Relaxed surfaces of ScCoSb (F-43m)

Miller indices refer to the conventional cell with roughly a = 6.1 Å. A slab's termination, or an adsorbate's site, needn't be the most stable one. Unless it was free, the lattice is the bulk crystal's, which may come from another functional.

A (110) slab (6 Co, 6 Sb and 6 Sc atoms, net moment 0.6 μB), relaxed in r2SCAN:
18
Lattice="4.317 0 0 0 6.0883 0 0 0 25.6924" pbc="T T F"
Co 0 4.691 7.433
Sb 2.158 6.07 7.456
Sc 2.158 2.959 7.677
Co 2.158 1.576 9.607
Sb 0 3.008 9.688
Sc 0 6.069 9.656
Sc 2.158 3.038 11.781
Co 0 4.561 11.767
Sb 2.158 6.074 11.79
Co 2.158 1.517 13.934
Sb 0 3.032 13.899
Sc 0 6.086 13.908
Sc 2.158 3.026 16.036
Sb 2.158 6.05 16
Co 0 4.617 16.087
Sc 0 6.009 18.011
Sb 0 3.03 18.235
Co 2.158 1.648 18.267

A (100) slab (8 Co, 8 Sb and 8 Sc atoms), relaxed in r2SCAN:
24
Lattice="6.1051 0 0 0 6.1051 0 0 0 27.0765" pbc="T T F"
Co 1.526 1.526 7.682
Sc 3.017 0.035 9.003
Sc 0.035 3.017 9.003
Sb 3.081 3.081 8.977
Sb 6.077 6.077 8.977
Co 4.579 1.526 10.454
Co 1.526 4.579 10.454
Sc 0.004 0.004 12.023
Sc 3.049 3.049 12.023
Sb 6.101 3.057 12.027
Sb 3.057 6.101 12.027
Co 1.526 1.526 13.53
Co 4.579 4.579 13.547
Sb 0.004 0.004 15.05
Sb 3.048 3.048 15.05
Sc 6.102 3.056 15.053
Sc 3.056 6.102 15.053
Co 4.579 1.526 16.622
Co 1.526 4.579 16.622
Sb 3.024 0.028 18.1
Sb 0.028 3.024 18.1
Sc 3.088 3.088 18.074
Sc 6.07 6.07 18.074
Co 4.579 4.579 19.394

A (111) slab (6 Co, 6 Sb and 6 Sc atoms), relaxed in r2SCAN with the first 6 atoms held:
18
Lattice="4.317 0 0 0 7.4635 0 0 0 23.7038" pbc="T T F"
Sc 0 2.469 10.972
Sc 2.158 6.201 10.972
Co 2.158 3.711 11.852
Co 0 7.443 11.852
Sb 2.158 1.221 12.732
Sb 0 4.953 12.732
Sc 2.158 1.212 7.628
Sc 0 4.944 7.628
Co 0 2.456 8.476
Co 2.158 6.187 8.476
Sb 2.158 3.703 9.217
Sb 0 7.435 9.217
Sc 2.158 3.7 14.444
Sc 0 7.432 14.444
Co 2.158 1.203 15.525
Co 0 4.935 15.525
Sb 0 2.455 16.153
Sb 2.158 6.186 16.153

A (331) slab (16 Co, 16 Sb and 16 Sc atoms, net moment 1.7 μB), relaxed in r2SCAN with the first 18 atoms held:
48
Lattice="4.317 0 0 0 18.768 0 0 0 26.8034" pbc="T T F"
Sc 2.158 8.391 11.651
Sc 0 17.775 11.651
Co 2.158 0.488 12.001
Co 0 9.872 12.001
Sb 0 1.97 12.351
Sb 2.158 11.354 12.351
Sc 0 4.932 13.052
Sc 2.158 14.316 13.052
Co 2.158 6.413 13.402
Co 0 15.797 13.402
Sb 0 7.895 13.752
Sb 2.158 17.279 13.752
Sc 2.158 1.473 14.452
Sc 0 10.857 14.452
Co 0 2.954 14.802
Co 2.158 12.338 14.802
Sb 2.158 4.436 15.152
Sb 0 13.82 15.152
Sc 0 18.626 7.709
Co 2.158 1.546 7.786
Sb 0 2.918 8.158
Sc 0 5.785 9.038
Sc 2.158 15.323 9.004
Co 2.158 7.566 9.176
Co 0 16.84 9.297
Sb 0 8.895 9.544
Sb 2.158 18.228 9.629
Sc 2.158 2.452 10.286
Sc 0 11.922 10.328
Co 0 4.019 10.594
Co 2.158 13.379 10.735
Sb 2.158 5.39 11.019
Sb 0 14.803 10.956
Sc 2.158 7.398 15.806
Sc 0 16.763 15.808
Co 2.158 18.293 16.202
Co 0 8.903 16.385
Sb 0 0.928 16.463
Sb 2.158 10.365 16.526
Sc 2.158 13.246 17.043
Sc 0 3.864 17.212
Co 0 14.902 17.672
Co 2.158 5.43 17.757
Sb 0 6.824 17.888
Sb 2.158 16.238 17.959
Sc 2.158 0.386 18.41
Co 0 2.023 19.021
Sb 2.158 3.33 19.326
